Relaxed crystal structures

KBaRh4As4 (Cmmm), relaxed in r2SCAN:
{"group": "Cmmm", "cell": {"a": 5.692, "b": 13.165, "c": 5.688}, "sites": [["K", "2a", 0, 0, 0], ["Ba", "2c", 0.5, 0, 0.5], ["Rh", "8m", 0.25, 0.25, 0.2488], ["As", "4i", 0, 0.3554, 0], ["As", "4j", 0, 0.1471, 0.5]]}

KCo4Be2As2 (P4/mmm), relaxed in r2SCAN:
{"group": "P4/mmm", "cell": {"a": 3.665, "c": 9.819}, "sites": [["K", "1a", 0, 0, 0], ["As", "2h", 0.5, 0.5, 0.2182], ["Co", "4i", 0, 0.5, 0.3629], ["Be", "1b", 0, 0, 0.5], ["Be", "1d", 0.5, 0.5, 0.5]]}

KCaCo4As4 (P4/mmm), relaxed in r2SCAN:
{"group": "P4/mmm", "cell": {"a": 3.865, "c": 12.204}, "sites": [["Ca", "1a", 0, 0, 0], ["K", "1d", 0.5, 0.5, 0.5], ["Co", "4i", 0, 0.5, 0.2288], ["As", "2g", 0, 0, 0.3327], ["As", "2h", 0.5, 0.5, 0.1278]]}

KCaCo4As4 (P4/mmm), no spin, relaxed in r2SCAN:
{"group": "P4/mmm", "cell": {"a": 3.761, "c": 12.626}, "sites": [["Ca", "1a", 0, 0, 0], ["K", "1d", 0.5, 0.5, 0.5], ["Co", "4i", 0, 0.5, 0.2307], ["As", "2g", 0, 0, 0.3353], ["As", "2h", 0.5, 0.5, 0.1273]]}

KNi4Be2As2 (P4/mmm), relaxed in PBEsol:
{"group": "P4/mmm", "cell": {"a": 3.591, "c": 10.061}, "sites": [["K", "1a", 0, 0, 0], ["As", "2h", 0.5, 0.5, 0.2177], ["Ni", "4i", 0, 0.5, 0.3665], ["Be", "1b", 0, 0, 0.5], ["Be", "1d", 0.5, 0.5, 0.5]]}

KNi4Be2As2 (P4/mmm), relaxed in r2SCAN:
{"group": "P4/mmm", "cell": {"a": 3.609, "c": 10.141}, "sites": [["K", "1a", 0, 0, 0], ["As", "2h", 0.5, 0.5, 0.2202], ["Ni", "4i", 0, 0.5, 0.3673], ["Be", "1b", 0, 0, 0.5], ["Be", "1d", 0.5, 0.5, 0.5]]}

KNi4Be2As2 (I4/mmm), relaxed in r2SCAN:
{"group": "I4/mmm", "cell": {"a": 3.604, "c": 20.279}, "sites": [["K", "2a", 0, 0, 0], ["As", "4e", 0, 0, 0.3907], ["Ni", "8g", 0, 0.5, 0.1833], ["Be", "4e", 0, 0, 0.2485]]}

KNi5SiAs2 (P4/mmm), relaxed in r2SCAN:
{"group": "P4/mmm", "cell": {"a": 3.585, "c": 10.699}, "sites": [["K", "1a", 0, 0, 0], ["As", "2h", 0.5, 0.5, 0.2081], ["Ni", "4i", 0, 0.5, 0.346], ["Si", "1b", 0, 0, 0.5], ["Ni", "1d", 0.5, 0.5, 0.5]]}

KNi5AlAs2 (P4/mmm), relaxed in r2SCAN:
{"group": "P4/mmm", "cell": {"a": 3.614, "c": 10.752}, "sites": [["K", "1a", 0, 0, 0], ["As", "2h", 0.5, 0.5, 0.2069], ["Ni", "4i", 0, 0.5, 0.3404], ["Al", "1b", 0, 0, 0.5], ["Ni", "1d", 0.5, 0.5, 0.5]]}

KNi5BeAs2 (P4/mmm), relaxed in r2SCAN:
{"group": "P4/mmm", "cell": {"a": 3.608, "c": 10.396}, "sites": [["K", "1a", 0, 0, 0], ["As", "2h", 0.5, 0.5, 0.2123], ["Ni", "4i", 0, 0.5, 0.3502], ["Be", "1b", 0, 0, 0.5], ["Ni", "1d", 0.5, 0.5, 0.5]]}

KNi4BeAs2 (P4/mmm), relaxed in PBEsol:
{"group": "P4/mmm", "cell": {"a": 3.597, "c": 9.651}, "sites": [["K", "1a", 0, 0, 0], ["As", "2h", 0.5, 0.5, 0.222], ["Ni", "4i", 0, 0.5, 0.3695], ["Be", "1b", 0, 0, 0.5]]}

KTiNi5As2 (P4/mmm), relaxed in r2SCAN:
{"group": "P4/mmm", "cell": {"a": 3.62, "c": 10.853}, "sites": [["K", "1a", 0, 0, 0], ["As", "2h", 0.5, 0.5, 0.2033], ["Ni", "4i", 0, 0.5, 0.3382], ["Ti", "1b", 0, 0, 0.5], ["Ni", "1d", 0.5, 0.5, 0.5]]}

KNi2Be4As2 (P4/mmm), relaxed in PBEsol:
{"group": "P4/mmm", "cell": {"a": 3.79, "c": 8.862}, "sites": [["K", "1a", 0, 0, 0], ["As", "2h", 0.5, 0.5, 0.2181], ["Be", "4i", 0, 0.5, 0.3603], ["Ni", "1b", 0, 0, 0.5], ["Ni", "1d", 0.5, 0.5, 0.5]]}

KNi4Al2As2 (P4/mmm), relaxed in r2SCAN:
{"group": "P4/mmm", "cell": {"a": 3.949, "c": 9.401}, "sites": [["K", "1a", 0, 0, 0], ["As", "2h", 0.5, 0.5, 0.207], ["Ni", "4i", 0, 0.5, 0.343], ["Al", "1b", 0, 0, 0.5], ["Al", "1d", 0.5, 0.5, 0.5]]}

KNi4Al2As2 (I4/mmm), relaxed in r2SCAN:
{"group": "I4/mmm", "cell": {"a": 3.964, "c": 18.534}, "sites": [["K", "2a", 0, 0, 0], ["As", "4e", 0, 0, 0.3978], ["Ni", "8g", 0, 0.5, 0.1706], ["Al", "4e", 0, 0, 0.2469]]}

KTi4As5 (R-3m), relaxed in PBEsol:
{"group": "R-3m", "cell": {"a": 3.652, "c": 49.911}, "sites": [["K", "3b", 0, 0, 0.5], ["As", "3a", 0, 0, 0], ["As", "6c", 0, 0, 0.3923], ["As", "6c", 0, 0, 0.1181], ["Ti", "6c", 0, 0, 0.3054], ["Ti", "6c", 0, 0, 0.2425]]}

KTi4As5 (P-6m2), relaxed in PBEsol:
{"group": "P-6m2", "cell": {"a": 3.631, "c": 16.72}, "sites": [["As", "1a", 0, 0, 0], ["Ti", "2i", "2/3", "1/3", 0.0927], ["As", "2h", "1/3", "2/3", 0.1787], ["Ti", "2g", 0, 0, 0.2676], ["As", "2i", "2/3", "1/3", 0.3547], ["K", "1d", "1/3", "2/3", 0.5]]}

KTi4As5 (P-6m2), relaxed in r2SCAN:
{"group": "P-6m2", "cell": {"a": 3.681, "c": 16.829}, "sites": [["As", "1a", 0, 0, 0], ["Ti", "2i", "2/3", "1/3", 0.092], ["As", "2h", "1/3", "2/3", 0.1782], ["Ti", "2g", 0, 0, 0.2688], ["As", "2i", "2/3", "1/3", 0.3539], ["K", "1d", "1/3", "2/3", 0.5]]}
